Relaxed structures: In0.1875Al0.8125As/GaAs0.8125P0.1875 on GaAs(001)

Each layer is strained to the substrate's lattice, and an alloy is one quasirandom cell.

A superlattice of the two layers (Al20As44Ga24In4P4), relaxed in r2SCAN:
96
Lattice="7.9917 0 0 0 7.9917 0 0 0 34.2073" pbc="T T T"
Al 3.996 4.042 0.704
Al 3.996 7.943 0.702
Al 0 4 0.77
In 0 7.99 0.781
As 2.029 4.004 2.168
As 5.963 4.004 2.168
As 2.131 7.982 2.256
As 5.861 7.982 2.256
Al 2.062 2.015 3.616
Al 5.929 2.015 3.616
Al 2.052 5.975 3.635
Al 5.94 5.975 3.635
As 0 1.999 4.91
As 0 5.992 4.933
As 3.996 2.008 5.138
As 3.996 5.982 5.144
In 0 0.006 6.565
Al 3.996 0 6.574
In 0 3.989 6.567
Al 3.996 3.994 6.569
As 2.096 0.001 8.108
As 5.895 0.001 8.108
As 2.108 3.994 8.09
As 5.884 3.994 8.09
Al 2.048 2.009 9.507
Al 5.943 2.009 9.507
Al 2.048 5.982 9.505
Al 5.944 5.982 9.505
As 0 2.093 10.836
As 0 5.898 10.836
As 3.996 1.995 10.999
As 3.996 5.996 10.999
In 0 0 12.372
Al 3.996 0.001 12.424
Al 0 3.995 12.362
Al 3.996 3.994 12.416
As 1.983 3.994 13.82
As 6.009 3.994 13.82
As 2.082 0.002 13.92
As 5.91 0.002 13.92
Al 2.001 2.021 15.286
Al 5.991 2.021 15.286
Al 2.006 5.971 15.278
Al 5.986 5.971 15.278
As 0 2.003 16.702
As 3.996 2.022 16.702
As 0 5.99 16.68
As 3.996 5.97 16.7
Ga 3.996 0 18.096
Ga 0 4.009 18.122
Ga 3.996 3.996 18.139
Ga 0 7.98 18.113
As 1.997 4.006 19.541
As 5.995 4.006 19.541
As 2.004 7.982 19.523
As 5.987 7.982 19.523
Ga 1.994 1.995 20.925
Ga 5.998 1.995 20.925
Ga 2.038 5.997 20.966
Ga 5.954 5.997 20.966
As 0 1.995 22.347
As 3.996 1.997 22.323
As 0 5.996 22.348
P 3.996 5.995 22.324
Ga 3.996 4.041 23.689
Ga 3.996 7.946 23.69
Ga 0 3.998 23.761
Ga 0 7.99 23.762
As 2.023 4.003 25.141
As 5.968 4.003 25.141
As 2.022 7.985 25.137
As 5.969 7.985 25.137
Ga 2.053 1.995 26.548
Ga 5.938 1.995 26.548
Ga 2.046 5.996 26.558
Ga 5.946 5.996 26.558
As 0 1.996 27.92
P 3.996 1.991 27.914
As 0 5.997 27.921
P 3.996 6.002 27.915
Ga 3.996 3.996 29.217
Ga 3.996 0 29.253
Ga 0 4.003 29.329
Ga 0 7.986 29.337
As 2.039 4.004 30.679
As 5.952 4.004 30.679
As 2.022 7.986 30.714
As 5.97 7.986 30.714
Ga 2.026 2.014 32.095
Ga 5.966 2.014 32.094
Ga 2.064 5.98 32.128
Ga 5.928 5.98 32.128
As 3.996 1.998 33.547
As 0 2.093 33.463
As 0 5.901 33.461
P 3.996 5.991 33.535
